Relaxed crystal structures

Sc2MgB4N (R-3m), relaxed in r2SCAN:
{"group": "R-3m", "cell": {"a": 3.124, "c": 29.029}, "sites": [["Sc", "6c", 0, 0, 0.3776], ["Mg", "3b", 0, 0, 0.5], ["B", "6c", 0, 0, 0.2278], ["B", "6c", 0, 0, 0.106], ["N", "3a", 0, 0, 0]]}

Sc2TiB4N (R-3m), relaxed in r2SCAN:
{"group": "R-3m", "cell": {"a": 3.092, "c": 28.325}, "sites": [["Sc", "6c", 0, 0, 0.3785], ["Ti", "3b", 0, 0, 0.5], ["B", "6c", 0, 0, 0.2235], ["B", "6c", 0, 0, 0.1111], ["N", "3a", 0, 0, 0]]}

Sc2VB4N (R-3m), relaxed in r2SCAN:
{"group": "R-3m", "cell": {"a": 3.06, "c": 27.892}, "sites": [["Sc", "6c", 0, 0, 0.3794], ["V", "3b", 0, 0, 0.5], ["B", "6c", 0, 0, 0.2219], ["B", "6c", 0, 0, 0.1129], ["N", "3a", 0, 0, 0]]}

MgSc3N4 (Pm-3m), relaxed in PBEsol:
{"group": "Pm-3m", "cell": {"a": 4.448}, "sites": [["Mg", "1a", 0, 0, 0], ["Sc", "3c", 0, 0.5, 0.5], ["N", "1b", 0.5, 0.5, 0.5], ["N", "3d", 0.5, 0, 0]]}

Sc4HfN5 (I4/m), relaxed in PBEsol:
{"group": "I4/m", "cell": {"a": 7.068, "c": 4.466}, "sites": [["Sc", "8h", 0.1984, 0.4007, 0], ["Hf", "2a", 0, 0, 0], ["N", "8h", 0.0984, 0.7033, 0], ["N", "2b", 0, 0, 0.5]]}

Sc3MgB4N2 (R-3m), relaxed in r2SCAN:
{"group": "R-3m", "cell": {"a": 3.136, "c": 36.843}, "sites": [["Sc", "3a", 0, 0, 0], ["Sc", "6c", 0, 0, 0.4033], ["Mg", "3b", 0, 0, 0.5], ["B", "6c", 0, 0, 0.2144], ["B", "6c", 0, 0, 0.1185], ["N", "6c", 0, 0, 0.2977]]}

Sc2TiB4N (R-3m), relaxed in r2SCAN:
{"group": "R-3m", "cell": {"a": 3.096, "c": 56.499}, "sites": [["Sc", "3a", 0, 0, 0], ["Sc", "3b", 0, 0, 0.5], ["Sc", "6c", 0, 0, 0.379], ["Ti", "6c", 0, 0, 0.4402], ["B", "6c", 0, 0, 0.1983], ["B", "6c", 0, 0, 0.1351], ["B", "6c", 0, 0, 0.2544], ["B", "6c", 0, 0, 0.0783], ["N", "6c", 0, 0, 0.3099]]}

Sc2TiB4N (R3m), relaxed in r2SCAN:
{"group": "R3m", "cell": {"a": 3.092, "c": 28.372}, "sites": [["Sc", "3a", 0, 0, 0.3792], ["Sc", "3a", 0, 0, 0.5051], ["Ti", "3a", 0, 0, 0.6261], ["B", "3a", 0, 0, 0.1105], ["B", "3a", 0, 0, 0.7762], ["B", "3a", 0, 0, 0.2357], ["B", "3a", 0, 0, 0.9003], ["N", "3a", 0, 0, 0.0007]]}
